Relaxed structures from a DFT study of an O vacancy holding one H in amorphous In-Ga-Zn oxide (In:Ga:Zn = 1:1:2)

They can include metastable forms and reference structures, such as a clean host or a free molecule. Learned potentials proposed many of the starting structures, and made any amorphous part.

A periodic cell (Ga18HIn18O89Zn36, charge +1), relaxed in r2SCAN:
162
Lattice="12.6079 0 0 0 12.6079 0 0 0 12.6079" pbc="T T T"
O 3.263 11.999 0.048
O 9.897 0.034 0.133
O 1.54 6.309 0.094
O 10.859 9.568 0.143
O 5.103 9.878 0.096
Zn 9.097 10.842 0.078
O 11.398 6.748 0.235
Zn 5.364 11.98 0.241
O 8.104 9.166 0.282
O 1.418 9.998 0.403
In 9.452 7.488 0.572
O 7.303 11.899 0.746
O 2.476 3.297 0.832
Ga 6.131 6.56 0.838
O 7.834 5.845 0.882
Zn 11.696 0.376 1.012
In 2.53 1.1 0.969
Ga 12.369 9.773 1.19
Zn 3.421 10.228 1.228
Ga 8.481 0.626 1.307
Zn 2.972 6.769 1.272
O 8.063 2.397 1.427
Zn 6.676 9.989 1.441
Ga 10.754 3.816 1.471
O 12.48 4.566 1.534
Ga 0.171 6.427 1.481
O 4.538 1.523 1.632
O 4.597 5.801 1.649
O 11.363 2.112 1.844
In 4.577 3.661 1.758
O 6.204 7.924 2.136
O 12.066 11.353 2.081
O 3.292 8.475 2.286
O 12.474 8.33 2.361
O 9.524 7.973 2.584
O 4.669 11.236 2.562
In 1.051 3.264 2.687
O 9.824 4.718 2.729
Zn 7.967 5.086 2.714
O 1.404 1.193 2.755
O 1.619 6.324 2.786
O 9.383 0.215 2.858
Ga 4.884 0.397 3.103
O 6.244 3.974 3.176
Zn 7.368 2.345 3.291
Ga 4.714 7.742 3.258
O 7.319 10.298 3.336
Zn 1.601 8.274 3.351
O 3.06 3.617 3.519
O 6.586 0.652 3.684
In 7.721 8.309 3.695
In 10.536 1.744 3.777
Ga 10.886 8.256 3.778
Ga 12.164 11.287 3.908
Zn 8.104 11.963 3.977
O 12.067 3.393 4.155
Zn 10.915 5.029 4.247
Zn 2.615 5.383 4.168
O 7.48 6.257 4.27
Zn 5.564 10.664 4.327
Ga 1.794 0.478 4.455
O 3.656 0.695 4.455
O 8.809 2.652 4.532
O 11.706 6.768 4.456
O 1.337 11.294 4.521
O 4.279 6.41 4.587
O 5.411 8.755 4.633
O 11.225 9.877 4.629
O 11.762 0.291 4.67
In 5.873 4.991 4.99
Zn 3.602 2.483 5.208
O 9.211 8.271 5.23
O 1.798 8.408 5.229
O 1.644 1.878 5.789
O 1.43 5.034 5.77
O 8.896 11.822 5.789
In 0.556 6.941 5.941
In 8.724 6.437 6.047
Zn 9.726 10.013 6.023
O 5.7 11.645 5.987
In 0.078 3.233 6.095
O 10.14 4.893 6.067
Zn 1.882 10.21 6.101
O 4.572 3.858 6.21
Zn 10.658 0.037 6.264
In 4.387 7.99 6.334
O 10.76 1.99 6.525
In 8.818 3.191 6.508
O 7.234 4.92 6.671
Zn 7.258 12.543 6.72
O 3.723 9.875 6.866
Zn 3.08 4.928 7
Ga 4.24 11.989 7.054
O 4.195 1.293 7.26
O 6.341 7.891 7.31
O 2.254 11.999 7.275
O 7.284 1.838 7.351
O 3.036 6.821 7.487
O 11.812 7.086 7.508
Zn 5.495 2.666 7.681
O 11.065 11.45 7.765
In 2.216 1.47 7.921
Zn 10.938 5.323 7.887
O 9.189 9.513 7.879
O 12.202 3.822 8.016
Zn 7.17 9.466 8.029
O 1.146 9.614 8.073
O 9.033 6.502 8.199
O 2.412 3.662 8.32
In 6.829 6.177 8.414
O 7.524 11.414 8.382
Zn 10.22 8.037 8.495
In 11.024 1.991 8.613
O 9.347 3.431 8.59
Zn 0.442 8.007 8.748
In 0.38 11.511 8.704
O 0.321 1.026 8.785
Ga 9.407 11.309 8.768
In 3.125 9.998 8.887
O 4.589 11.537 8.883
O 9.492 0.563 9.244
Zn 8.003 2.021 9.161
Zn 0.908 4.565 9.211
O 4.992 5.731 9.203
O 5.479 3.105 9.66
In 3.193 6.601 9.665
Zn 9.109 4.989 9.813
O 1.083 6.458 9.769
Zn 3.561 3.246 9.885
Zn 6.293 11.505 9.85
O 11.489 8.343 9.993
O 11 5.3 10.079
O 6.536 9.429 10.12
O 2.184 11.396 10.15
O 2.629 1.605 10.201
O 3.675 8.538 10.25
O 7.365 5.337 10.29
Zn 3.726 0.028 10.427
O 9.422 10.47 10.508
O 11.287 2.114 10.734
O 12.332 11.181 10.735
Zn 0.694 1.614 10.763
Ga 5.593 4.905 10.805
Zn 8.193 8.867 10.91
O 3.381 4.858 11.031
Zn 12.071 6.734 11.043
Ga 11.131 9.867 10.957
O 5.578 0.221 11.099
O 8.033 2.229 11.083
O 0.629 3.821 11.115
H 9.087 7.5 11.113
Zn 9.636 1.065 11.166
Ga 11.349 3.879 11.222
Zn 6.088 2.065 11.275
Ga 5.226 8.716 11.273
O 5.508 6.943 11.774
Ga 1.376 11.4 11.806
Ga 1.951 4.569 12.191
O 0.762 0.519 12.438
O 5.844 3.81 12.365
O 10.001 4.048 12.436
Zn 7.969 3.705 12.559

A periodic cell (Ga18HIn18O89Zn36, charge +1), relaxed in HSE06:
162
Lattice="12.6079 0 0 0 12.6079 0 0 0 12.6079" pbc="T T T"
O 9.894 0.042 0.131
O 1.545 6.29 0.107
O 10.885 9.587 0.133
O 5.106 9.886 0.101
Zn 9.138 10.835 0.097
O 3.264 12.017 0.069
O 11.395 6.751 0.243
Zn 5.364 11.972 0.215
O 8.128 9.171 0.305
O 1.426 10.015 0.413
In 9.44 7.465 0.574
O 7.298 11.895 0.747
O 2.469 3.29 0.827
Ga 6.118 6.565 0.845
O 7.827 5.873 0.895
Zn 11.7 0.377 1.013
In 2.529 1.108 0.979
Ga 12.379 9.787 1.19
Zn 3.431 10.24 1.248
Ga 8.474 0.617 1.302
Zn 2.971 6.764 1.295
O 8.052 2.379 1.426
Zn 6.69 9.998 1.444
Ga 10.751 3.809 1.473
Ga 0.172 6.417 1.473
O 12.469 4.563 1.557
O 4.591 5.769 1.618
O 4.522 1.541 1.654
In 4.57 3.659 1.763
O 11.356 2.109 1.853
O 12.072 11.357 2.089
O 6.186 7.913 2.16
O 3.293 8.473 2.305
O 12.465 8.344 2.357
O 9.519 7.967 2.576
O 4.653 11.244 2.593
In 1.039 3.259 2.688
O 9.801 4.684 2.727
Zn 7.953 5.093 2.712
O 9.374 0.21 2.849
O 1.407 1.202 2.758
O 1.601 6.34 2.789
Ga 4.88 0.403 3.108
O 6.233 3.964 3.187
Zn 7.369 2.337 3.297
Ga 4.71 7.766 3.291
O 7.311 10.28 3.348
Zn 1.595 8.283 3.351
O 3.027 3.636 3.506
O 6.58 0.645 3.684
In 7.728 8.299 3.682
Ga 10.898 8.264 3.738
In 10.527 1.731 3.766
Ga 12.153 11.29 3.914
Zn 8.101 11.956 3.97
O 12.067 3.385 4.162
Zn 10.895 5.008 4.237
Zn 2.611 5.403 4.167
O 7.467 6.258 4.271
Zn 5.559 10.663 4.343
O 11.664 6.761 4.434
Ga 1.801 0.48 4.454
O 3.651 0.718 4.451
O 8.818 2.625 4.54
O 1.317 11.311 4.54
O 4.284 6.413 4.584
O 11.201 9.875 4.606
O 11.728 0.286 4.666
O 5.399 8.758 4.669
In 5.866 4.996 4.982
Zn 3.575 2.512 5.179
O 9.173 8.262 5.233
O 1.714 8.415 5.232
O 1.636 1.878 5.791
O 1.42 5.052 5.767
O 8.889 11.815 5.787
In 0.503 6.929 5.901
In 8.705 6.435 6.042
Zn 9.699 10 6.004
O 5.68 11.657 5.997
In 0.08 3.228 6.09
O 10.112 4.897 6.053
Zn 1.871 10.199 6.115
O 4.567 3.861 6.189
Zn 10.647 0.037 6.272
In 4.427 7.998 6.378
O 10.766 1.991 6.537
In 8.83 3.185 6.501
O 7.221 4.93 6.663
Zn 7.255 12.533 6.724
O 3.707 9.858 6.881
Zn 3.076 4.937 6.995
Ga 4.231 11.994 7.069
O 4.19 1.288 7.291
O 7.294 1.846 7.339
O 6.357 7.886 7.341
O 2.257 12.003 7.285
O 3.099 6.819 7.501
O 11.823 7.076 7.502
Zn 5.499 2.658 7.659
O 11.079 11.462 7.777
In 2.215 1.474 7.917
Zn 10.929 5.314 7.865
O 9.208 9.516 7.88
O 12.206 3.828 7.997
Zn 7.201 9.457 8.058
O 1.145 9.627 8.099
O 9.035 6.499 8.187
O 2.404 3.665 8.306
In 6.828 6.161 8.41
O 7.543 11.416 8.39
Zn 10.232 8.029 8.479
In 11.04 1.996 8.608
O 9.364 3.436 8.572
Zn 0.445 8.003 8.745
In 0.387 11.519 8.712
O 0.329 1.028 8.778
Ga 9.425 11.31 8.767
In 3.118 10 8.895
O 4.588 11.519 8.882
Zn 8.034 2.018 9.142
O 9.512 0.568 9.232
Zn 0.906 4.574 9.207
O 5.008 5.735 9.225
O 5.48 3.109 9.646
In 3.213 6.604 9.671
Zn 9.119 4.996 9.794
O 1.108 6.465 9.765
Zn 6.291 11.493 9.842
Zn 3.561 3.259 9.862
O 11.492 8.341 9.99
O 11.01 5.293 10.082
O 6.545 9.431 10.135
O 2.634 1.613 10.18
O 3.687 8.54 10.241
O 2.198 11.397 10.161
O 7.376 5.338 10.275
Zn 3.73 0.039 10.402
O 9.444 10.471 10.506
O 11.296 2.119 10.717
O 12.356 11.171 10.729
Zn 0.707 1.616 10.759
Ga 5.617 4.878 10.791
Zn 8.201 8.893 10.942
Ga 11.149 9.867 10.949
O 3.376 4.857 11.021
Zn 12.064 6.736 11.04
O 5.576 0.22 11.085
O 8.039 2.216 11.067
O 0.629 3.825 11.116
H 9.1 7.495 11.145
Zn 9.65 1.063 11.154
Zn 6.095 2.061 11.248
Ga 11.353 3.874 11.218
Ga 5.226 8.724 11.279
O 5.519 6.968 11.786
Ga 1.395 11.409 11.812
Ga 1.96 4.563 12.183
O 5.859 3.803 12.349
O 0.771 0.523 12.437
O 10.012 4.029 12.435
Zn 7.972 3.666 12.551

A periodic cell (Ga18HIn18O89Zn36, net moment 1 μB), relaxed in r2SCAN:
162
Lattice="12.6079 0 0 0 12.6079 0 0 0 12.6079" pbc="T T T"
O 9.813 0.07 0.098
Zn 7.778 3.453 0.125
O 3.327 11.918 0.136
O 11.79 7.119 0.234
O 8.213 9.188 0.189
O 5.153 9.752 0.173
O 11.02 9.778 0.168
Zn 5.341 11.887 0.199
O 1.519 9.977 0.407
In 9.919 8.084 0.747
O 7.253 11.819 0.733
O 12.372 4.419 0.832
Zn 11.678 0.329 0.865
O 2.476 3.197 0.851
In 2.596 1.028 1.026
Ga 6.2 6.408 1.046
Ga 9.55 5.483 1.075
O 7.645 5.304 1.198
Ga 0.358 6.125 1.204
Ga 8.435 0.542 1.339
Zn 3.048 6.71 1.287
Ga 12.526 9.894 1.281
Zn 3.45 10.153 1.31
Zn 6.748 9.889 1.451
O 7.872 2.237 1.597
O 4.587 1.418 1.718
O 11.435 2.009 1.699
O 4.619 5.696 1.728
In 4.563 3.555 1.908
O 12.148 11.478 2.095
O 6.263 7.839 2.211
In 0.566 3.025 2.258
O 3.293 8.352 2.35
O 12.47 8.643 2.597
O 9.886 4.938 2.73
O 1.471 6.219 2.684
O 9.585 8.223 2.747
O 4.578 11.104 2.704
O 1.469 1.194 2.781
O 9.347 0.176 2.885
Ga 4.826 0.267 3.182
Zn 8.047 4.58 3.215
Ga 4.732 7.669 3.326
O 7.321 10.213 3.33
O 6.176 3.777 3.411
Zn 1.553 8.164 3.387
In 10.48 1.849 3.526
Zn 7.227 2.093 3.488
O 3.162 3.58 3.526
O 6.54 0.396 3.797
In 7.734 8.248 3.828
Ga 11.011 8.418 3.884
Ga 12.13 11.41 3.924
O 12.058 3.457 4.033
Zn 8.176 11.808 4.015
Zn 2.497 5.25 4.081
Zn 11.032 5.132 4.213
O 7.496 6.182 4.347
O 8.809 2.887 4.352
Zn 5.599 10.598 4.383
Ga 1.77 0.525 4.503
O 11.701 0.448 4.602
O 3.644 0.649 4.551
O 4.213 6.359 4.613
O 11.708 6.878 4.57
O 1.274 11.355 4.605
O 5.487 8.664 4.684
O 11.214 10.033 4.752
Zn 3.58 2.512 5.121
In 5.826 4.985 5.1
O 1.785 8.352 5.264
O 9.179 8.289 5.375
O 1.393 5.014 5.736
O 1.608 1.921 5.821
O 8.928 11.807 5.814
In 12.569 3.226 6.037
O 10.21 4.837 6.029
In 8.822 6.382 6.069
In 0.554 6.907 6.054
Zn 9.792 10.037 6.141
Zn 1.845 10.179 6.101
O 5.732 11.499 6.075
Zn 10.677 0.091 6.236
O 4.55 3.792 6.252
In 4.439 7.962 6.383
In 8.873 3.124 6.475
O 10.77 2.003 6.59
O 7.266 4.907 6.72
Zn 7.277 12.53 6.705
Zn 3.033 4.872 6.924
O 3.68 9.831 6.867
O 7.318 1.828 6.962
Ga 4.229 11.914 7.06
O 4.203 1.183 7.328
O 2.215 11.996 7.316
O 6.365 7.883 7.394
Zn 5.604 2.489 7.485
O 3.117 6.75 7.488
O 11.82 6.984 7.621
O 11.131 11.413 7.682
In 2.217 1.51 7.909
O 12.193 3.838 8.004
Zn 7.229 9.473 8
O 9.247 9.514 7.972
Zn 10.714 5.155 8.123
O 1.177 9.595 8.107
O 9.099 6.506 8.226
O 2.463 3.689 8.337
In 6.98 6.136 8.448
O 7.598 11.408 8.386
O 9.39 3.53 8.549
Zn 10.308 8.028 8.468
In 11.008 2.074 8.745
In 0.43 11.553 8.666
Zn 0.467 7.996 8.756
Ga 9.49 11.351 8.769
O 0.34 1.078 8.861
In 3.159 9.903 8.927
O 4.644 11.411 8.861
Zn 0.883 4.532 9.213
O 9.711 0.503 9.319
O 5.181 5.819 9.343
O 5.728 2.95 9.448
Zn 7.779 3.178 9.51
In 3.271 6.521 9.615
Zn 3.811 3.228 9.706
O 1.189 6.451 9.733
Zn 6.352 11.471 9.816
O 11.535 8.372 10.033
O 2.781 1.635 10.148
Zn 3.794 0.028 10.247
O 6.581 9.386 10.169
O 2.292 11.357 10.16
O 7.478 5.081 10.289
O 11.18 5.278 10.35
O 3.759 8.442 10.302
O 9.479 10.438 10.518
Zn 9.285 5.57 10.664
O 12.44 11.213 10.711
Zn 0.772 1.658 10.77
Zn 8.272 8.793 10.829
O 11.275 2.24 10.936
H 9.062 7.365 10.865
Ga 11.229 9.931 10.945
O 0.808 3.709 11.022
O 3.578 4.774 10.959
Ga 5.639 5.072 11.013
Zn 12.271 6.769 11.003
O 5.584 0.13 11.071
Zn 9.589 1.172 11.128
Zn 6.014 1.978 11.217
O 7.961 2.212 11.196
Ga 5.308 8.631 11.321
Ga 11.522 3.903 11.719
Ga 1.5 11.397 11.805
O 5.733 6.854 11.916
Ga 2.155 4.381 12.078
O 5.733 3.691 12.331
O 9.7 4.331 12.287
O 0.864 0.502 12.407
Zn 8.915 10.991 12.406
O 1.814 6.147 12.584

A periodic cell (Ga18HIn18O89Zn36, net moment 1 μB), relaxed in HSE06:
162
Lattice="12.6079 0 0 0 12.6079 0 0 0 12.6079" pbc="T T T"
O 9.814 0.083 0.095
Zn 7.767 3.453 0.117
O 11.751 7.053 0.249
O 8.241 9.2 0.201
O 5.16 9.756 0.176
O 11.054 9.757 0.159
O 3.334 11.936 0.155
Zn 5.346 11.882 0.167
O 1.531 10 0.419
O 7.258 11.821 0.723
O 2.481 3.188 0.84
O 12.389 4.385 0.837
In 9.933 8.096 0.757
Zn 11.682 0.33 0.874
In 2.597 1.036 1.033
Ga 9.543 5.478 1.067
Ga 6.184 6.393 1.058
O 7.642 5.309 1.192
Ga 0.356 6.095 1.203
Ga 8.432 0.547 1.329
Zn 3.04 6.698 1.309
Ga 12.541 9.909 1.282
Zn 3.462 10.164 1.323
Zn 6.762 9.896 1.448
O 7.864 2.234 1.586
O 4.57 1.434 1.744
O 11.435 1.996 1.729
O 4.606 5.658 1.695
In 4.531 3.55 1.939
O 12.141 11.474 2.105
O 6.245 7.816 2.23
In 0.555 3.008 2.273
O 3.297 8.345 2.364
O 12.474 8.651 2.585
O 9.872 4.941 2.718
O 1.456 6.226 2.685
O 9.585 8.227 2.747
O 4.561 11.11 2.731
O 1.472 1.193 2.782
O 9.328 0.18 2.876
Ga 4.822 0.27 3.191
Zn 8.034 4.581 3.205
O 7.311 10.193 3.332
O 6.16 3.769 3.419
Ga 4.728 7.684 3.353
Zn 1.554 8.167 3.387
In 10.47 1.83 3.534
Zn 7.23 2.09 3.479
O 3.115 3.589 3.519
O 6.535 0.394 3.792
In 7.735 8.234 3.815
Ga 11.026 8.422 3.853
Ga 12.122 11.405 3.934
O 12.059 3.451 4.047
Zn 8.167 11.802 4.003
Zn 2.491 5.269 4.09
Zn 10.998 5.106 4.213
O 8.817 2.877 4.348
O 7.484 6.174 4.345
Zn 5.594 10.592 4.391
Ga 1.775 0.519 4.503
O 3.638 0.664 4.549
O 11.671 0.434 4.601
O 4.22 6.355 4.605
O 11.66 6.869 4.552
O 1.258 11.363 4.623
O 5.484 8.661 4.712
O 11.2 10.021 4.741
Zn 3.553 2.527 5.11
In 5.82 4.985 5.094
O 1.706 8.351 5.269
O 9.113 8.282 5.392
O 1.383 5.029 5.742
O 1.596 1.91 5.825
O 8.924 11.795 5.806
In 12.574 3.213 6.038
O 10.171 4.843 6.025
In 0.496 6.892 6.019
In 8.789 6.38 6.072
Zn 9.765 10.02 6.124
Zn 1.836 10.161 6.118
O 5.71 11.514 6.075
Zn 10.67 0.084 6.245
O 4.541 3.796 6.229
In 4.487 7.974 6.428
In 8.88 3.11 6.465
O 10.773 2.002 6.591
O 7.24 4.925 6.719
Zn 7.277 12.521 6.703
O 7.319 1.83 6.926
Zn 3.033 4.886 6.924
O 3.671 9.813 6.882
Ga 4.219 11.921 7.068
O 4.195 1.183 7.345
O 2.22 11.998 7.329
O 6.386 7.882 7.423
Zn 5.604 2.486 7.46
O 3.187 6.748 7.5
O 11.828 6.989 7.616
O 11.149 11.427 7.697
In 2.219 1.515 7.911
O 12.192 3.837 7.987
Zn 7.271 9.463 8.019
O 9.277 9.519 7.979
Zn 10.699 5.142 8.104
O 1.182 9.609 8.133
O 9.092 6.504 8.221
O 2.458 3.691 8.324
O 7.619 11.406 8.39
O 9.391 3.517 8.528
In 6.979 6.125 8.451
Zn 10.312 8.013 8.477
In 11.015 2.075 8.738
In 0.439 11.563 8.672
Zn 0.47 7.996 8.752
Ga 9.51 11.355 8.771
O 0.348 1.081 8.855
In 3.156 9.912 8.935
O 4.644 11.402 8.854
Zn 0.881 4.536 9.207
O 9.729 0.507 9.315
O 5.732 2.956 9.416
O 5.195 5.839 9.368
Zn 7.785 3.195 9.509
In 3.285 6.531 9.618
Zn 3.813 3.249 9.692
O 1.211 6.459 9.727
Zn 6.35 11.462 9.801
O 11.548 8.368 10.039
O 2.789 1.646 10.129
Zn 3.803 0.042 10.222
O 6.589 9.387 10.187
O 2.312 11.362 10.173
O 7.49 5.094 10.282
O 11.193 5.274 10.345
O 3.77 8.449 10.295
O 9.504 10.444 10.521
Zn 9.298 5.578 10.668
O 12.466 11.2 10.707
Zn 0.785 1.666 10.765
Zn 8.281 8.809 10.849
O 11.285 2.253 10.92
H 9.1 7.383 10.872
Ga 11.249 9.929 10.94
O 0.815 3.716 11.019
O 3.574 4.784 10.952
Ga 5.651 5.087 11.02
Zn 12.278 6.767 11.003
O 5.589 0.136 11.053
Zn 9.603 1.184 11.119
Zn 6.027 1.987 11.178
O 7.972 2.216 11.185
Ga 5.31 8.632 11.326
Ga 11.53 3.907 11.71
Ga 1.52 11.408 11.811
O 5.74 6.864 11.931
Ga 2.163 4.378 12.075
O 5.746 3.695 12.296
O 9.711 4.341 12.28
O 0.875 0.505 12.408
Zn 8.929 11.002 12.402
O 1.809 6.134 12.596

A periodic cell (Ga18HIn18O89Zn36, charge -1), relaxed in r2SCAN:
162
Lattice="12.6079 0 0 0 12.6079 0 0 0 12.6079" pbc="T T T"
O 9.831 0.073 0.087
Zn 7.787 3.559 0.12
O 1.811 6.093 0.072
O 8.097 9.216 0.135
O 10.855 9.653 0.15
O 3.271 11.939 0.106
O 5.079 9.813 0.214
Zn 5.334 11.93 0.223
O 11.919 7.165 0.316
O 1.444 9.972 0.414
In 9.716 7.666 0.53
O 2.523 3.183 0.809
O 7.247 11.893 0.758
Zn 11.663 0.374 0.908
In 2.535 1.025 1.013
O 7.568 5.348 0.979
Ga 6.141 6.439 0.995
Ga 12.386 9.789 1.194
Ga 8.464 0.575 1.342
Zn 3.057 6.772 1.307
Zn 3.403 10.206 1.321
Ga 10.738 3.785 1.439
O 12.515 4.439 1.421
Ga 0.402 6.209 1.369
Zn 6.739 9.942 1.409
O 8.035 2.32 1.577
O 4.529 1.441 1.723
O 11.319 2.078 1.806
In 4.566 3.574 1.828
O 4.589 5.713 1.757
O 12.088 11.427 2.023
O 6.24 7.848 2.186
O 3.327 8.424 2.363
O 9.579 8.114 2.546
O 9.886 4.825 2.632
O 12.497 8.704 2.65
In 1.033 3.186 2.682
O 4.572 11.16 2.693
O 1.392 1.138 2.777
Zn 7.99 4.828 2.813
O 1.59 6.35 2.793
O 9.394 0.133 2.872
Ga 4.827 0.314 3.196
O 6.173 3.816 3.32
Ga 4.749 7.696 3.335
O 7.311 10.222 3.305
Zn 1.607 8.309 3.409
Zn 7.316 2.203 3.45
O 2.991 3.609 3.512
O 6.56 0.502 3.729
In 7.78 8.236 3.684
In 10.558 1.679 3.75
Ga 10.938 8.333 3.766
Ga 12.182 11.224 3.845
Zn 8.126 11.849 3.977
O 12.069 3.368 4.121
Zn 10.908 5.003 4.205
Zn 2.602 5.386 4.176
O 7.531 6.159 4.247
Zn 5.579 10.59 4.349
O 8.893 2.752 4.41
O 11.633 6.774 4.442
Ga 1.686 0.443 4.523
O 3.573 0.664 4.512
O 1.337 11.221 4.52
O 11.852 0.266 4.626
O 4.286 6.368 4.631
O 5.499 8.679 4.694
O 11.168 9.942 4.693
In 5.908 4.963 5.075
Zn 3.529 2.473 5.192
O 9.202 8.227 5.235
O 1.769 8.324 5.301
O 1.553 1.912 5.801
O 1.39 5.032 5.761
O 8.928 11.79 5.772
In 0.436 6.903 5.948
O 10.234 4.766 6.042
In 8.833 6.328 5.984
Zn 9.707 9.971 6.036
O 5.675 11.581 5.995
In 12.555 3.289 6.124
Zn 1.87 10.134 6.127
O 4.538 3.817 6.176
Zn 10.732 12.563 6.219
In 4.502 7.954 6.419
O 10.785 1.913 6.502
In 8.839 3.092 6.467
O 7.267 4.939 6.732
Zn 7.268 12.515 6.674
O 7.259 1.811 6.893
Zn 3.06 4.898 6.929
O 3.717 9.815 6.889
Ga 4.189 11.982 7.001
O 4.144 1.274 7.226
O 2.202 11.994 7.221
O 6.386 7.886 7.418
Zn 5.601 2.522 7.482
O 3.192 6.738 7.525
O 11.833 7.018 7.582
O 11.138 11.404 7.731
In 2.177 1.496 7.892
O 9.23 9.512 7.881
O 12.145 3.799 8.097
O 9.152 6.481 8.057
Zn 7.192 9.47 8.059
O 1.203 9.581 8.134
Zn 10.611 5.115 8.227
O 2.448 3.68 8.304
O 7.536 11.39 8.351
O 9.375 3.429 8.518
Zn 10.27 8.012 8.454
In 10.953 1.899 8.619
In 7.115 6.245 8.584
Ga 9.442 11.287 8.741
In 0.42 11.492 8.699
O 0.331 1.013 8.821
Zn 0.462 7.967 8.755
O 4.555 11.57 8.823
In 3.188 9.949 8.929
Zn 0.923 4.571 9.172
O 9.572 0.455 9.259
O 5.739 2.977 9.435
O 5.249 5.831 9.368
Zn 7.819 3.29 9.59
In 3.297 6.536 9.635
Zn 3.814 3.233 9.686
O 1.175 6.436 9.773
Zn 6.278 11.58 9.779
H 8.115 7.648 9.861
O 11.491 8.328 10.009
O 2.714 1.677 10.139
O 6.339 9.609 10.18
O 2.229 11.379 10.163
Zn 3.716 0.059 10.327
O 10.948 5.413 10.269
O 3.659 8.475 10.326
O 7.556 5.102 10.482
O 9.426 10.433 10.489
Zn 0.728 1.636 10.737
O 11.25 2.097 10.742
O 12.375 11.146 10.735
Zn 8.073 8.906 10.813
O 3.504 4.768 10.911
Ga 11.142 9.859 10.944
Ga 5.654 5.101 11.035
O 5.521 0.192 11.092
Zn 9.499 1.082 11.073
O 0.668 3.763 11.066
Zn 12.207 6.759 11.068
Zn 6.009 2.016 11.219
O 7.96 2.252 11.239
Ga 11.347 3.858 11.157
Ga 5.205 8.718 11.346
Zn 9.145 5.838 11.44
Ga 1.409 11.374 11.812
O 5.565 6.913 11.909
Ga 2.109 4.385 12.077
O 5.645 3.683 12.321
O 0.793 0.512 12.397
O 10 4.078 12.407
Zn 9.045 10.898 12.548

A periodic cell (Ga18HIn18O89Zn36, charge -1), relaxed in HSE06:
162
Lattice="12.6079 0 0 0 12.6079 0 0 0 12.6079" pbc="T T T"
O 9.826 0.083 0.082
Zn 7.769 3.558 0.123
O 1.82 6.078 0.083
O 10.884 9.649 0.145
O 3.274 11.957 0.122
O 8.121 9.226 0.156
O 5.082 9.815 0.215
Zn 5.334 11.925 0.192
O 11.922 7.134 0.316
O 1.45 9.993 0.424
In 9.734 7.669 0.527
O 2.527 3.175 0.796
O 7.239 11.894 0.754
Zn 11.662 0.376 0.91
In 2.535 1.036 1.017
O 7.555 5.352 0.976
Ga 6.126 6.433 1.005
Ga 12.399 9.808 1.201
Ga 8.452 0.574 1.329
Zn 3.056 6.764 1.33
Zn 3.415 10.214 1.334
Ga 10.742 3.784 1.437
Ga 0.41 6.19 1.362
Zn 6.751 9.956 1.408
O 12.519 4.429 1.45
O 8.018 2.311 1.569
O 4.514 1.456 1.742
O 4.579 5.681 1.73
O 11.315 2.078 1.811
In 4.554 3.569 1.832
O 12.087 11.433 2.034
O 6.224 7.829 2.208
O 3.328 8.421 2.378
O 9.583 8.096 2.543
O 9.873 4.782 2.642
O 12.497 8.712 2.643
In 1.019 3.172 2.696
O 4.558 11.165 2.719
O 1.4 1.14 2.78
Zn 7.979 4.843 2.804
O 1.581 6.361 2.792
O 9.381 0.128 2.85
Ga 4.829 0.316 3.196
O 6.161 3.809 3.324
O 7.304 10.201 3.313
Zn 7.314 2.2 3.446
Ga 4.745 7.714 3.362
Zn 1.601 8.307 3.416
O 2.962 3.618 3.499
O 6.557 0.495 3.724
In 10.544 1.666 3.73
In 7.79 8.223 3.665
Ga 10.948 8.331 3.747
Ga 12.165 11.231 3.856
Zn 8.124 11.843 3.964
O 12.068 3.355 4.137
Zn 10.896 4.984 4.21
Zn 2.597 5.396 4.172
O 7.516 6.158 4.242
O 8.898 2.705 4.422
O 11.611 6.766 4.429
Zn 5.577 10.588 4.364
Ga 1.709 0.439 4.519
O 3.578 0.679 4.509
O 1.312 11.238 4.544
O 11.805 0.263 4.621
O 4.289 6.364 4.621
O 5.479 8.682 4.723
O 11.149 9.934 4.675
In 5.897 4.965 5.064
Zn 3.51 2.491 5.17
O 9.165 8.214 5.237
O 1.705 8.326 5.308
O 1.551 1.899 5.802
O 1.384 5.039 5.757
O 8.918 11.777 5.765
In 0.402 6.885 5.928
O 10.184 4.769 6.031
In 8.796 6.325 5.987
Zn 9.684 9.955 6.023
O 5.658 11.592 6.004
In 12.563 3.262 6.124
Zn 1.861 10.123 6.145
O 4.53 3.817 6.154
Zn 10.713 12.562 6.225
O 10.794 1.911 6.522
In 8.852 3.071 6.463
In 4.532 7.965 6.456
O 7.232 4.962 6.727
Zn 7.269 12.506 6.683
O 7.267 1.812 6.888
Zn 3.058 4.903 6.924
O 3.703 9.796 6.91
Ga 4.186 11.987 7.019
O 2.213 11.996 7.237
O 4.143 1.27 7.252
O 6.396 7.889 7.441
Zn 5.603 2.522 7.462
O 3.239 6.731 7.53
O 11.838 7.027 7.571
O 11.151 11.422 7.744
In 2.183 1.498 7.892
O 9.256 9.517 7.885
O 12.148 3.804 8.075
O 9.137 6.475 8.05
Zn 7.235 9.452 8.097
Zn 10.593 5.101 8.211
O 1.2 9.599 8.157
O 2.442 3.678 8.29
O 7.556 11.388 8.362
O 9.376 3.418 8.504
Zn 10.266 7.996 8.461
In 10.961 1.899 8.62
In 7.105 6.239 8.578
Zn 0.456 7.971 8.746
Ga 9.46 11.29 8.747
In 0.423 11.505 8.707
O 0.342 1.018 8.816
O 4.556 11.551 8.827
In 3.176 9.957 8.937
Zn 0.922 4.576 9.163
O 9.591 0.458 9.26
O 5.739 2.987 9.414
O 5.256 5.847 9.387
Zn 7.822 3.304 9.585
In 3.307 6.544 9.632
Zn 3.814 3.25 9.672
O 1.193 6.444 9.76
H 8.14 7.659 9.849
Zn 6.278 11.564 9.775
O 11.499 8.329 10.01
O 2.721 1.686 10.125
O 6.357 9.603 10.206
O 2.241 11.386 10.173
Zn 3.723 0.07 10.307
O 10.958 5.408 10.255
O 3.674 8.479 10.313
O 7.56 5.116 10.468
O 9.452 10.435 10.493
Zn 0.74 1.644 10.733
O 11.26 2.11 10.727
O 12.397 11.137 10.733
Zn 8.093 8.91 10.838
O 3.497 4.778 10.897
Ga 11.163 9.857 10.942
Ga 5.668 5.115 11.04
O 5.525 0.201 11.077
Zn 9.508 1.098 11.067
O 0.67 3.773 11.066
Ga 11.355 3.864 11.15
Zn 12.211 6.759 11.058
Zn 6.021 2.025 11.185
O 7.968 2.266 11.231
Ga 5.206 8.718 11.349
Zn 9.158 5.85 11.418
Ga 1.424 11.386 11.817
O 5.57 6.922 11.92
Ga 2.12 4.382 12.07
O 5.646 3.689 12.3
O 0.801 0.518 12.398
O 10.026 4.083 12.405
Zn 9.075 10.897 12.548
